Relaxed structures from a DFT study of an ordered monolayer of the thiol C12H26S (R-SH → RS* + H*, R = dodecyl, H* on a surface anion) on bare rutile TiO2(110)

They can include metastable forms, forms that only their symmetry keeps from distorting, and reference structures, such as a clean host or a free molecule. Many lattices were held, and may come from another functional. Learned potentials proposed many of the starting structures, and made any amorphous part.

A slab (24 C, 56 H, 26 O, 2 S and 12 Ti atoms), relaxed in rev-vdW-DF2 with the first 18 atoms held:
120
Lattice="4.7614 3.4867 0 -3.8299 5.23 0 0 0 48" pbc="T T F"
H -3.136 5.734 1
H -0.756 7.477 1
H -0.01 4.998 1.433
H 2.371 6.741 1.433
O -1.346 6.812 1.391
O 1.035 8.555 1.391
O -1.915 2.615 2.001
O 0.466 4.358 2.001
Ti 0 0 3.27
Ti 2.381 1.743 3.27
O 0.441 1.895 3.27
Ti -0.725 3.487 3.27
O 2.821 3.639 3.27
O -1.89 5.078 3.27
Ti 1.656 5.23 3.27
O 0.491 6.821 3.27
O -1.915 2.615 4.538
O 0.466 4.358 4.538
O -3.796 5.216 5.302
O -1.419 6.955 5.313
O 0.048 2.45 6.549
O 2.422 4.189 6.545
Ti -2.598 6.095 6.485
Ti 0.493 4.344 6.561
O -1.451 4.502 6.589
O 0.919 6.236 6.584
Ti -0.156 7.884 6.583
Ti -1.887 2.596 6.697
O 2.382 1.76 7.856
O -3.819 5.216 7.872
O -1.873 2.567 8.581
O 0.507 4.317 8.564
Ti -1.442 6.956 9.643
Ti -0.642 3.492 9.922
O -1.844 5.101 9.933
Ti 1.629 5.165 9.949
O 0.468 6.785 9.91
O 0.486 1.873 9.995
O 2.847 3.591 10.025
Ti 0.953 8.675 9.992
O 0.471 4.352 11.11
O -1.938 2.657 11.192
H -2.361 3.314 11.838
H -0.573 6.789 12.314
S -3.588 4.996 12.362
H 2.698 3.098 13.047
C -0.297 7.607 13.009
H -0.083 2.567 13.156
S -0.559 3.308 14.186
H 0.64 6.125 14.276
C 0.006 7.024 14.392
H 2.702 4.926 14.572
H -1.852 5.937 14.629
H 0.606 7.754 14.967
C -1.23 1.897 15.139
H -0.43 1.148 15.249
H 1.94 2.365 15.248
C -1.258 6.689 15.181
H 2.262 6.615 16.386
C -1.715 2.358 16.507
H -0.386 5.229 16.524
C -0.953 6.177 16.588
H 1.654 4.215 16.806
H -2.883 5.26 16.921
H -0.88 2.843 17.048
H -0.286 6.899 17.102
C 2.499 4.687 17.344
H 3.277 3.906 17.44
C -2.208 5.973 17.433
H 1.066 1.699 17.492
H 1.27 5.904 18.643
C 2.046 5.121 18.737
H -1.376 4.507 18.789
C -1.922 5.468 18.845
H 0.648 3.504 19.071
H 0.892 8.074 19.175
H 2.897 5.597 19.265
H -1.24 6.177 19.354
C 1.506 3.975 19.59
H 2.279 3.187 19.676
C -3.181 5.287 19.69
H 0.11 1.021 19.755
H 0.304 5.205 20.901
H -2.368 3.8 21.034
C 1.074 4.415 20.987
C -2.9 4.769 21.099
H -0.337 2.813 21.348
H -0.096 7.399 21.426
H 1.936 4.884 21.502
H -2.206 5.464 21.612
H 1.3 2.481 21.927
C 0.535 3.276 21.851
C 0.601 8.086 21.945
H 3.905 3.828 22.014
H -0.647 4.51 23.178
C 0.129 3.725 23.254
H 1.388 6.581 23.287
C 0.87 7.557 23.353
H -1.27 2.126 23.656
H 0.998 4.203 23.747
H -1.096 6.724 23.662
H -3.19 4.752 23.874
C -0.387 2.59 24.138
H 0.38 1.795 24.198
H 2.917 3.152 24.241
C -0.4 7.405 24.188
C -0.761 3.038 25.55
H -1.52 3.842 25.492
H 0.334 5.888 25.573
C -0.141 6.882 25.599
H 2.604 4.921 25.932
H 0.126 3.491 26.037
H -1.075 6.791 26.178
H 0.531 7.558 26.152
C -1.287 1.905 26.428
H -0.515 1.117 26.5
C -1.683 2.366 27.83
H 2.279 6.61 27.785
H -0.825 2.819 28.353
H 2.712 5.016 28.445

A slab (24 C, 56 H, 26 O, 2 S and 12 Ti atoms), relaxed in rev-vdW-DF2 with the first 18 atoms held:
120
Lattice="-6.2106 3.4867 0 -4.7614 -3.4867 0 0 0 48" pbc="T T F"
H -10.278 0.504 1
H -7.898 2.247 1
H -7.152 -0.232 1.433
H -4.771 1.511 1.433
O -8.488 1.582 1.391
O -6.107 3.325 1.391
O -6.676 -0.872 2.001
O -4.296 0.872 2.001
Ti -2.381 -1.743 3.27
O -4.321 -1.591 3.27
O -9.032 -0.152 3.27
Ti -5.486 0 3.27
Ti 0 0 3.27
O -1.94 0.152 3.27
O -6.651 1.591 3.27
Ti -3.105 1.743 3.27
O -6.676 -0.872 4.538
O -4.296 0.872 4.538
O -8.57 1.725 5.3
O -6.186 3.473 5.312
O -2.337 0.707 6.549
Ti -9.773 0.854 6.482
O -4.714 -1.033 6.557
O -8.604 -0.732 6.579
Ti -4.287 0.875 6.561
O -6.21 1.019 6.579
Ti -7.456 2.549 6.589
Ti -6.648 -0.898 6.689
O -10.961 0.005 7.854
O -8.565 1.743 7.873
O -6.645 -0.911 8.573
O -4.25 0.853 8.564
Ti -10.948 0.002 9.642
Ti -5.395 0.005 9.925
O -6.597 1.61 9.915
Ti -3.117 1.674 9.932
O -4.316 -1.639 9.964
O -9.043 -0.167 9.975
O -1.87 0.139 10.017
Ti -8.535 1.703 10.013
O -4.265 0.846 11.095
O -6.686 -0.822 11.202
H -7.15 -0.194 11.837
S -8.444 1.532 12.389
H -1.533 0.342 12.63
H -6.326 2.71 12.554
C -1.125 -0.62 12.981
H -4.163 0.249 13.783
S -3.939 1.577 13.932
C -1.052 -0.649 14.506
H -4.111 -2.807 14.667
H -5.679 -1.995 14.75
H -6.728 1.924 14.824
H -2.08 -0.724 14.91
C -5.13 -2.896 15.088
H -6.943 -0.474 15.802
C -3.814 1.594 15.755
H -8.538 0.272 15.899
H -3.204 0.738 16.078
C -7.947 -0.592 16.249
H -4.82 1.473 16.194
C -5.069 -2.929 16.618
H -3.44 -1.523 16.838
H -5.041 -0.791 16.926
H -5.948 3.156 16.945
H -1.328 0.413 17.024
C -4.459 -1.676 17.243
C -7.85 -0.578 17.777
H -6.216 0.832 17.945
H -7.812 1.573 18.031
H -7.265 -1.454 18.112
H -8.862 -0.718 18.205
C -7.233 0.692 18.36
C -4.394 -1.717 18.772
H -2.766 -0.308 18.987
H -3.816 -2.602 19.093
H -4.365 0.426 19.069
H -5.413 -1.869 19.177
C -3.786 -0.459 19.391
C -7.159 0.663 19.887
H -5.523 2.063 20.104
H -6.581 -0.224 20.207
H -7.117 2.807 20.183
H -8.177 0.514 20.297
C -6.545 1.918 20.505
C -3.721 -0.491 20.919
H -2.083 0.906 21.11
H -3.149 -1.378 21.247
H -3.674 1.654 21.188
H -4.741 -0.63 21.326
C -3.102 0.769 21.521
C -6.489 1.87 22.033
H -9.603 -0.239 22.287
H -5.923 0.975 22.349
H -4.978 -2.964 22.351
H -7.513 1.727 22.429
C -5.87 3.111 22.673
C -3.026 0.761 23.048
H -6.131 -1.347 23.203
H -7.713 -0.578 23.253
H -2.459 -0.124 23.388
H -4.044 0.64 23.468
C -7.152 -1.456 23.616
C -5.836 3.055 24.202
H -4.249 -1.779 24.504
H -8.9 0.884 24.478
H -5.304 2.139 24.524
H -6.868 2.947 24.586
C -3.73 -2.696 24.844
C -7.089 -1.431 25.141
H -6.498 -2.273 25.53
H -6.634 -0.498 25.515
H -8.096 -1.51 25.58
C -3.717 -2.723 26.373
H -1.981 -1.43 26.641
H -4.754 -2.789 26.75
H -3.536 -0.567 26.654
H -9.42 -0.153 26.722
C -3.031 -1.495 26.972
H -3.035 -1.52 28.073

A slab (24 C, 56 H, 26 O, 2 S and 12 Ti atoms), relaxed in rev-vdW-DF2 with the first 18 atoms held:
120
Lattice="4.7614 3.4867 0 -3.8299 5.23 0 0 0 48" pbc="T T F"
H -3.136 5.734 1
H -0.756 7.477 1
H -0.01 4.998 1.433
H 2.371 6.741 1.433
O -1.346 6.812 1.391
O 1.035 8.555 1.391
O -1.915 2.615 2.001
O 0.466 4.358 2.001
Ti 0 0 3.27
Ti 2.381 1.743 3.27
O 0.441 1.895 3.27
Ti -0.725 3.487 3.27
O 2.821 3.639 3.27
O -1.89 5.078 3.27
Ti 1.656 5.23 3.27
O 0.491 6.821 3.27
O -1.915 2.615 4.538
O 0.466 4.358 4.538
O -3.795 5.214 5.303
O -1.418 6.952 5.315
O 0.049 2.447 6.546
O 2.424 4.186 6.541
Ti -2.599 6.092 6.488
Ti 0.494 4.339 6.564
O -1.45 4.502 6.591
O 0.918 6.235 6.585
Ti -0.158 7.88 6.579
Ti -1.889 2.595 6.698
O 2.381 1.763 7.859
O 0.941 8.7 7.876
O -1.872 2.56 8.575
O 0.514 4.307 8.56
Ti -1.442 6.952 9.646
Ti -0.642 3.484 9.917
O -1.844 5.095 9.921
O 0.466 6.779 9.912
O 0.483 1.864 9.998
O 2.85 3.586 10.037
Ti 1.628 5.157 9.953
Ti 0.954 8.67 9.983
O 0.464 4.35 11.103
O -1.94 2.658 11.183
H -2.384 3.33 11.81
S -3.522 4.978 12.364
H -0.571 6.837 12.379
C -0.182 7.579 13.103
H -0.427 2.048 13.193
H 2.848 3.086 13.297
S -0.543 3.019 14.135
H 0.882 5.993 14.116
C 0.257 6.864 14.383
H -1.604 5.796 14.619
H 0.908 7.536 14.974
C -0.936 6.43 15.231
H 0.122 1.016 15.265
H 2.309 2.098 15.503
C -0.426 1.914 15.585
H 2.381 4.459 15.572
H 0.027 4.766 16.216
H 0.222 2.436 16.308
C 3.027 5.024 16.27
C -0.539 5.672 16.498
H 2.47 5.939 16.538
H -2.453 4.706 16.75
H 0.161 6.288 17.097
H 3.827 3.262 17.24
C -1.738 5.288 17.364
C 3.319 4.2 17.528
H -2.278 6.205 17.664
H 1.361 3.316 17.776
H -0.712 1.265 18.153
H -0.876 3.549 18.322
C 2.1 3.873 18.383
C -1.383 4.486 18.615
H 1.597 4.811 18.682
H 1.425 7.087 18.883
H -0.645 5.051 19.216
H -0.887 7.348 19.326
C -2.593 4.156 19.487
C 2.447 3.059 19.629
H -3.095 5.095 19.786
H 0.493 2.18 19.911
H 3.196 3.612 20.228
H -1.757 2.401 20.436
C 1.241 2.737 20.507
C -2.248 3.345 20.735
H 0.744 3.678 20.807
H 0.553 5.968 21.007
H -1.498 3.897 21.334
H -1.736 6.22 21.455
C 1.302 6.519 21.61
C 1.595 1.931 21.755
H 0.81 7.465 21.902
H -0.349 1.033 22.06
H 2.346 2.49 22.348
C 0.396 1.607 22.645
H 2.117 4.761 22.582
H -0.11 2.545 22.935
C 1.625 5.71 22.867
H -0.346 4.867 23.075
H 2.362 6.26 23.484
H -2.562 5.107 23.604
C 0.383 5.411 23.704
C 0.772 0.821 23.9
H -0.107 6.365 23.967
H 3.593 3.419 24.25
H 1.529 1.39 24.472
H 1.118 3.638 24.746
C 4.359 3.983 24.818
C 0.652 4.61 24.975
H -0.895 1.433 25.141
H -0.28 4.413 25.53
H 1.336 5.15 25.651
H 1.511 7.512 25.712
C 0.947 8.403 26.046
H -0.926 7.326 26.344
H -3.106 5.515 26.649
C 3.597 2.737 26.914
H 3.023 3.608 27.272
H 0.099 7.397 27.796

A slab (24 C, 58 H, 39 O, 2 S and 18 Ti atoms), relaxed in rev-vdW-DF2 with the first 27 atoms held:
141
Lattice="-8.5913 1.7433 0 1.4492 -6.9734 0 0 0 48" pbc="T T F"
H -6.449 -4.726 1
H -4.068 -2.983 1
H -1.687 -1.239 1
H -3.322 -5.462 1.433
H -0.941 -3.719 1.433
O -4.658 -3.648 1.391
O -2.277 -1.905 1.391
H -7.152 -0.232 1.433
O -8.488 1.582 1.391
O -0.466 -4.358 2.001
O -6.676 -0.872 2.001
O -4.296 0.872 2.001
O -5.202 -5.382 3.27
Ti -1.656 -5.23 3.27
O -2.821 -3.639 3.27
Ti -4.761 -3.487 3.27
Ti 0.725 -3.487 3.27
O -6.701 -3.335 3.27
O -0.441 -1.895 3.27
Ti -2.381 -1.743 3.27
O -4.321 -1.591 3.27
Ti -5.486 0 3.27
Ti 0 0 3.27
O -1.94 0.152 3.27
O -0.466 -4.358 4.538
O -6.676 -0.872 4.538
O -4.296 0.872 4.538
O -7.113 -5.217 5.323
O -4.772 -3.502 5.314
O -2.36 -1.741 5.296
Ti -3.569 -2.637 6.412
O -2.403 -4.206 6.545
Ti -1.127 -0.829 6.527
O -0.903 -6.269 6.569
O -7.095 -2.767 6.587
O -0.018 -2.462 6.554
O -4.721 -1.032 6.566
Ti -6.667 -0.875 6.613
Ti -4.291 0.866 6.605
O -6.224 1.026 6.561
Ti -5.973 -4.382 6.658
Ti -0.462 -4.352 6.682
O -2.376 -1.766 7.82
O -4.721 -3.501 7.905
O -8.584 1.727 7.886
O -2.869 -6.052 8.558
O -0.477 -4.347 8.556
O -6.67 -0.84 8.553
Ti -2.363 -1.738 9.595
Ti -4.764 -3.467 9.768
Ti -1.738 -5.254 9.907
O -6.681 -3.325 9.928
O -0.468 -1.912 9.899
Ti -7.813 -1.664 9.896
O -4.278 -1.578 9.897
O -1.954 0.139 9.886
O -2.805 -3.588 9.997
Ti -5.48 0.007 10.005
Ti 1.425 -6.953 10.057
O -5.23 -5.334 10.087
O -6.665 -0.891 11.103
O -4.264 0.862 11.113
O -0.429 -4.38 11.186
H 0.026 -4.997 11.822
H -4.611 -1.699 12.4
S -0.626 -0.061 12.374
H -2.298 -3.307 12.49
S -4.725 -3.037 12.565
H -6.893 1.139 12.727
H -3.251 -5.463 13.325
C -3.054 -3.32 13.29
H 0.415 -2.698 13.25
C -7.779 1.165 13.378
H -0.886 -4.905 14.01
C -3.043 -4.648 14.039
H -2.863 -2.472 13.968
C -7.981 -0.199 14.031
H -6.17 -5.028 14.141
H -5.86 -0.576 14.152
C -1.715 -4.934 14.741
H -0.277 -1.919 14.69
H -3.357 -0.108 14.671
H -3.857 -4.654 14.787
H -7.01 -2.728 14.756
C -6.734 -0.585 14.831
C -1.735 -6.297 15.435
H 0.403 -6.613 15.515
H -1.504 -4.139 15.483
C -6.817 -1.947 15.517
H -4.683 -2.276 15.583
H -6.531 0.194 15.593
H -4.051 0.629 16.123
H -7.682 -1.965 16.208
H -2.167 -1.799 16.205
C -1.908 0.352 16.209
H -5.797 -4.434 16.287
C -5.538 -2.284 16.285
H -0.261 -5.817 16.945
C -1.97 -0.991 16.938
H -3.439 -3.949 17.045
C -5.58 -3.626 17.014
H -5.33 -1.479 17.018
H 0.167 -1.326 17.035
H -2.839 -0.995 17.624
H -6.428 -3.633 17.726
H -0.971 -3.467 17.745
C -0.7 -1.32 17.723
C -4.286 -3.952 17.759
H -5.992 0.873 17.773
H -0.499 -0.505 18.447
H -2.186 -5.624 18.529
C -4.325 -5.291 18.497
H -4.067 -3.141 18.482
C -0.765 -2.653 18.468
H -7.219 -1.236 18.544
C -3.032 -5.618 19.244
H -5.17 -5.291 19.21
C 0.513 -2.977 19.242
H -1.625 -2.645 19.163
H 0.24 -5.124 19.267
H -4.761 -0.791 19.271
H -2.81 -4.806 19.964
C 0.464 -4.312 19.986
H -5.993 -2.894 20.008
H -7.874 -0.421 19.966
H -2.395 -0.324 19.992
C -4.527 0.021 19.988
H -0.38 -4.303 20.702
C -6.831 -2.894 20.729
C -3.227 -0.312 20.721
H -5.366 0.033 20.711
H -7.081 -5.064 20.776
H -3.499 -2.479 20.783
H -6.609 -2.082 21.445
H -2.993 0.502 21.431
C -6.868 -4.231 21.469
C -3.273 -1.645 21.469
H -5.907 -4.445 21.964
H -2.31 -1.866 21.958
H 0.937 -5.982 22.241
H -4.054 -1.639 22.247

A slab (24 C, 58 H, 39 O, 2 S and 18 Ti atoms), relaxed in rev-vdW-DF2 with the first 27 atoms held:
141
Lattice="7.142 5.2301 0 -3.8299 5.23 0 0 0 48" pbc="T T F"
H -3.136 5.734 1
H -0.756 7.477 1
H 1.625 9.221 1
H -0.01 4.998 1.433
H 2.371 6.741 1.433
O -1.346 6.812 1.391
H 4.751 8.485 1.433
O 1.035 8.555 1.391
O 3.415 10.299 1.391
O -1.915 2.615 2.001
O 0.466 4.358 2.001
O 2.846 6.102 2.001
Ti 0 0 3.27
Ti 2.381 1.743 3.27
O 0.441 1.895 3.27
Ti -0.725 3.487 3.27
Ti 4.761 3.487 3.27
O 2.821 3.639 3.27
O -1.89 5.078 3.27
Ti 1.656 5.23 3.27
O 5.202 5.382 3.27
O 0.491 6.821 3.27
Ti 4.037 6.973 3.27
O 2.871 8.565 3.27
O -1.915 2.615 4.538
O 0.466 4.358 4.538
O 2.846 6.102 4.538
O -1.41 6.951 5.295
O 0.982 8.706 5.321
O 3.323 10.42 5.312
Ti -2.628 6.069 6.411
O 0.044 2.437 6.529
O 2.428 4.184 6.525
Ti -0.172 7.865 6.524
Ti -1.894 2.597 6.613
Ti 0.496 4.33 6.603
O -1.453 4.503 6.586
O 4.819 5.936 6.553
O 0.917 6.235 6.591
O 3.31 7.986 6.597
Ti 2.875 6.077 6.687
Ti 2.116 9.549 6.658
O 2.364 1.768 7.817
O -3.802 5.236 7.897
O 0.931 8.71 7.884
O 0.54 4.277 8.547
O -1.876 2.563 8.559
O 2.905 6.035 8.567
Ti -1.414 6.942 9.587
O -1.825 5.08 9.846
Ti -3.782 5.187 9.764
Ti 1.615 5.149 9.9
O 0.481 6.77 9.872
Ti 4.149 6.976 9.918
O 0.517 1.835 10.029
Ti -0.676 3.442 10.003
O 2.861 3.578 10.022
O 5.265 5.352 10.007
O 2.886 8.542 9.955
Ti 0.949 8.678 10.066
O -1.906 2.62 11.108
O 0.48 4.365 11.113
O 2.832 6.113 11.184
H 2.329 6.715 11.804
H 2.468 3.035 12.325
H -1.966 5.214 12.359
S 1.062 8.47 12.444
S -3.286 4.931 12.494
H 0.2 2.093 12.696
C 3.197 3.095 13.149
H 5.106 6.293 13.106
C 0.095 1.238 13.38
H 3.056 5.219 13.444
H 0.745 4.262 13.704
H -0.668 7.385 13.726
C 5.825 6.384 13.937
C 2.88 4.305 14.034
H 0.828 1.345 14.197
H -1.492 3.295 14.151
H 3.364 7.58 14.471
C 1.442 4.311 14.561
H 5.719 5.473 14.553
C -1.641 2.391 14.769
H 1.291 6.457 14.791
H 3.591 4.338 14.879
H -1.023 5.496 15.134
H 1.262 3.403 15.168
C 4.078 7.616 15.316
C 1.126 5.55 15.404
H -0.924 2.468 15.61
H -3.224 4.521 15.581
H 3.913 6.694 15.905
H 1.628 8.76 15.926
C -0.295 5.561 15.969
H 3.375 2.477 16.225
H 1.847 5.62 16.241
C 3.769 8.834 16.181
H 1.071 1.495 16.588
H -0.458 4.647 16.571
C -0.607 6.79 16.824
C 2.356 8.829 16.757
H -2.641 3.664 17.01
H 6.015 5.74 17.008
C 1.811 1.565 17.41
H 3.727 4.772 17.392
H 2.211 7.912 17.36
C 5.876 4.824 17.614
H 0.128 6.852 17.65
H 1.65 3.71 17.653
H -0.643 2.734 18.017
H -2.166 5.882 18.018
C 4.471 4.821 18.21
C 1.503 2.798 18.261
H 6.618 4.894 18.433
H 4.338 6.958 18.484
C 0.091 2.798 18.844
H 4.326 3.899 18.804
H 2.035 5.979 18.873
H 2.238 2.867 19.086
H -0.084 4.941 19.114
C 4.185 6.041 19.084
H -0.056 1.88 19.443
H -2.363 3.909 19.425
C -0.229 4.018 19.708
C 2.782 6.064 19.686
H 4.934 6.085 19.898
H 2.631 8.211 19.87
C -1.65 3.987 20.267
H 2.638 5.167 20.319
H 0.315 7.254 20.31
H 0.495 4.078 20.543
C 2.486 7.32 20.508
H -1.913 6.136 20.565
H -1.782 3.062 20.856
C -2.015 5.194 21.128
C 1.079 7.34 21.1
H 3.23 7.407 21.322
H -3.057 5.129 21.485
H 0.884 8.274 21.653
H 0.926 6.498 21.794
H -1.362 5.266 22.013

A slab (24 C, 58 H, 39 O, 2 S and 18 Ti atoms), relaxed in rev-vdW-DF2 with the first 27 atoms held:
141
Lattice="7.142 5.2301 0 -3.8299 5.23 0 0 0 48" pbc="T T F"
H -3.136 5.734 1
H -0.756 7.477 1
H 1.625 9.221 1
H -0.01 4.998 1.433
H 2.371 6.741 1.433
O -1.346 6.812 1.391
H 4.751 8.485 1.433
O 1.035 8.555 1.391
O 3.415 10.299 1.391
O -1.915 2.615 2.001
O 0.466 4.358 2.001
O 2.846 6.102 2.001
Ti 0 0 3.27
Ti 2.381 1.743 3.27
O 0.441 1.895 3.27
Ti -0.725 3.487 3.27
Ti 4.761 3.487 3.27
O 2.821 3.639 3.27
O -1.89 5.078 3.27
Ti 1.656 5.23 3.27
O 5.202 5.382 3.27
O 0.491 6.821 3.27
Ti 4.037 6.973 3.27
O 2.871 8.565 3.27
O -1.915 2.615 4.538
O 0.466 4.358 4.538
O 2.846 6.102 4.538
O -1.412 6.969 5.295
O 0.963 8.713 5.32
O 3.314 10.43 5.309
Ti -2.625 6.086 6.394
O 0.046 2.446 6.543
O 2.423 4.193 6.555
Ti 0.482 4.342 6.609
O -1.459 4.51 6.567
O 4.806 5.937 6.566
Ti 2.866 6.09 6.608
O 0.919 6.242 6.573
Ti -0.176 7.875 6.562
O 3.301 7.988 6.581
Ti 2.101 9.548 6.633
Ti -1.897 2.606 6.683
O 2.372 1.736 7.824
O -3.8 5.231 7.89
O 0.945 8.703 7.877
O -1.886 2.602 8.568
O 0.481 4.327 8.554
O 2.879 6.088 8.559
Ti -1.419 6.957 9.606
Ti -0.001 0.016 9.719
Ti -0.633 3.538 9.909
O 0.461 6.768 9.875
Ti 4.004 6.885 9.898
O 0.475 1.889 9.957
O 2.858 3.57 10.008
O -1.887 5.112 10.009
Ti 1.685 5.207 10.023
O 5.254 5.382 9.997
O 2.909 8.595 10.018
Ti 0.974 8.646 10.139
O 0.477 4.34 11.122
O 2.878 6.091 11.105
O -1.912 2.644 11.202
H -2.372 3.253 11.815
H 2.488 2.855 12.252
H 0.379 1.777 12.399
S 1.068 8.356 12.435
S 0.22 0.52 12.874
H 4.973 5.984 12.881
C 3.194 2.954 13.092
H 2.94 5.075 13.311
H 0.69 4.07 13.619
C 5.734 6.032 13.672
H -0.667 7.253 13.682
H -1.351 2.966 13.863
C 2.821 4.171 13.931
H 3.436 7.355 14.226
H 5.603 5.148 14.311
C 1.394 4.129 14.47
C 5.586 7.31 14.491
H 1.252 6.27 14.674
H 3.531 4.26 14.774
H -1.063 5.346 15.042
H 1.242 3.217 15.079
C 4.162 7.383 15.062
H -0.813 2.104 15.309
H -3.108 4.3 15.333
C 1.084 5.372 15.301
H 3.971 6.471 15.659
H 1.73 8.533 15.671
C -0.33 5.395 15.87
C 3.876 8.611 15.928
H 1.812 5.447 16.133
H -0.461 7.541 16.124
H 1.07 1.347 16.501
H -0.494 4.483 16.476
C 2.458 8.609 16.503
C -0.614 6.627 16.728
H 6.11 5.524 16.75
H 4.606 8.661 16.759
H 3.816 4.541 17.126
H 2.311 7.695 17.11
C 1.811 1.411 17.322
C 5.968 4.608 17.355
H 0.131 6.683 17.546
H 1.666 3.555 17.571
H -0.628 2.59 17.942
C 4.558 4.606 17.945
H -2.168 5.728 17.929
C 1.517 2.642 18.178
H 4.403 6.749 18.194
H 2.875 9.912 18.179
H 4.416 3.691 18.55
H 2.108 5.792 18.592
C 0.109 2.647 18.766
C 4.26 5.836 18.803
H 2.258 2.703 18.999
H -0.049 4.79 19.04
H -0.04 1.728 19.364
H -2.334 3.78 19.355
C 2.856 5.849 19.406
C -0.2 3.868 19.633
H 5.007 5.901 19.617
H 2.733 7.995 19.664
H 2.709 4.936 20.013
H 0.425 7.055 20.037
C -1.619 3.85 20.196
C 2.573 7.081 20.267
H 0.528 3.921 20.466
H -1.854 6.001 20.497
H -1.76 2.924 20.784
C 1.164 7.115 20.857
H 4.883 4.051 21.096
C -1.968 5.06 21.061
H 3.311 7.129 21.091
H -3.009 5.008 21.421
H 1.002 6.213 21.474
C 0.902 8.367 21.694
H -1.31 5.123 21.943
H 3.701 3.158 22.085
H 1.588 8.418 22.556

A slab (12 C, 30 H, 26 O, 1 S and 12 Ti atoms), relaxed in rev-vdW-DF2 with the first 18 atoms held:
81
Lattice="-6.2106 3.4867 0 -4.7614 -3.4867 0 0 0 48" pbc="T T F"
H -10.278 0.504 1
H -7.898 2.247 1
H -7.152 -0.232 1.433
H -4.771 1.511 1.433
O -8.488 1.582 1.391
O -6.107 3.325 1.391
O -6.676 -0.872 2.001
O -4.296 0.872 2.001
Ti -2.381 -1.743 3.27
O -4.321 -1.591 3.27
O -9.032 -0.152 3.27
Ti -5.486 0 3.27
Ti 0 0 3.27
O -1.94 0.152 3.27
O -6.651 1.591 3.27
Ti -3.105 1.743 3.27
O -6.676 -0.872 4.538
O -4.296 0.872 4.538
O -8.578 1.74 5.313
O -6.199 3.479 5.305
Ti -7.403 2.595 6.477
O -4.713 -1.025 6.571
O -8.605 -0.723 6.56
O -2.344 0.71 6.573
Ti -9.849 0.806 6.596
Ti -4.278 0.855 6.568
O -6.219 1.025 6.562
Ti -6.676 -0.867 6.689
O -10.951 0.003 7.884
O -8.559 1.719 7.854
O -6.676 -0.844 8.57
O -4.289 0.893 8.563
Ti -8.572 1.728 9.641
O -4.259 -1.58 9.932
Ti -5.411 0.044 9.927
O -1.949 0.112 9.934
Ti -3.15 1.736 9.942
O -8.994 -0.115 10.008
Ti -0.024 0.007 10.002
O -6.666 1.599 10.013
O -4.274 0.87 11.103
O -6.596 -0.945 11.182
H -6.064 -1.583 11.784
H -7.653 0.928 12.349
S -4.856 -3.101 12.379
H -2.375 -0.337 12.787
C -1.395 -0.576 13.24
C -7.371 1.403 13.304
H -8.455 -1.142 13.449
H -6.294 1.192 13.433
H -1.403 -0.151 14.259
C -8.116 -0.767 14.434
C -8.176 0.761 14.438
H -9.232 1.078 14.359
H -7.064 -1.097 14.548
H -4.425 0.143 14.618
H -7.807 1.147 15.409
H -5.269 2.407 15.385
C -4.215 2.098 15.535
C -4.137 0.572 15.599
H -5.214 -1.999 15.82
H -3.085 0.269 15.766
H -8.68 -0.97 16.517
H -6.063 0.258 16.538
C -5.008 -0.034 16.7
C -4.911 -1.557 16.79
H -3.853 -1.85 16.934
H -1.186 -0.634 17.021
H -4.721 0.41 17.675
H -6.819 -1.86 17.765
C -5.762 -2.157 17.911
C -0.91 -0.194 18
H -8.199 0.706 18.201
H -6.07 2.995 18.178
H -5.454 -1.715 18.879
H -2.85 -0.496 18.902
C -1.802 -0.796 19.087
C -7.919 1.167 19.163
H -6.892 0.841 19.396
H -8.587 0.755 19.937
H -1.529 -0.356 20.065

A slab (12 C, 30 H, 26 O, 1 S and 12 Ti atoms), relaxed in rev-vdW-DF2 with the first 18 atoms held:
81
Lattice="4.7614 3.4867 0 -3.8299 5.23 0 0 0 48" pbc="T T F"
H -3.136 5.734 1
H -0.756 7.477 1
H -0.01 4.998 1.433
H 2.371 6.741 1.433
O -1.346 6.812 1.391
O 1.035 8.555 1.391
O -1.915 2.615 2.001
O 0.466 4.358 2.001
Ti 0 0 3.27
Ti 2.381 1.743 3.27
O 0.441 1.895 3.27
Ti -0.725 3.487 3.27
O 2.821 3.639 3.27
O -1.89 5.078 3.27
Ti 1.656 5.23 3.27
O 0.491 6.821 3.27
O -1.915 2.615 4.538
O 0.466 4.358 4.538
O -3.799 5.21 5.315
O -1.414 6.96 5.306
O 0.042 2.443 6.547
Ti -0.212 7.84 6.483
Ti -1.887 2.596 6.565
O 2.428 4.191 6.552
O -1.463 4.493 6.585
Ti -2.53 6.142 6.591
O 0.929 6.245 6.593
Ti 0.492 4.34 6.691
O 0 0.019 7.86
O -1.44 6.957 7.884
O -1.871 2.567 8.556
O 0.503 4.306 8.574
Ti 0.933 8.7 9.646
Ti -0.756 3.437 9.913
O -1.916 5.039 9.912
Ti 1.74 5.234 9.946
O 0.531 6.845 9.936
O 0.47 1.846 10.049
O 2.862 3.616 9.993
Ti -1.433 6.936 10.007
O -1.911 2.62 11.095
O 0.44 4.399 11.185
H -0.032 5.068 11.801
S -1.11 6.707 12.383
H -3.087 5.282 12.466
H -0.103 2.425 12.693
C -2.619 6.01 13.158
C 0.229 1.868 13.581
H 3.286 4.018 13.721
H 2.37 6.325 13.696
H -2.271 5.43 14.029
H 0.762 2.595 14.221
C 3.772 4.807 14.327
C 2.753 5.902 14.645
H 0.161 6.93 14.917
H 1.06 4.596 14.96
H -1.498 3.246 15.174
H 4.098 4.32 15.267
C 1.584 5.41 15.498
C 0.578 6.504 15.849
H 1.801 2.241 16.106
H -1.065 5.155 16.25
H 1.974 4.956 16.43
H 1.105 7.336 16.357
C -0.563 6.013 16.74
C 2.229 1.86 17.052
H -0.393 2.79 17.284
H 0.616 0.492 17.5
H 2.733 2.725 17.525
H -0.147 5.616 17.687
C 1.1 1.375 17.961
C 0.034 2.434 18.242
H 2.14 6.822 18.47
H 0.507 3.32 18.71
H 3.202 4.528 18.669
H -2.303 6.249 18.918
C -1.096 1.928 19.141
C -2.169 2.981 19.411
H -1.744 3.86 19.923
H 1.782 6.071 20.045
H -0.668 1.573 20.097
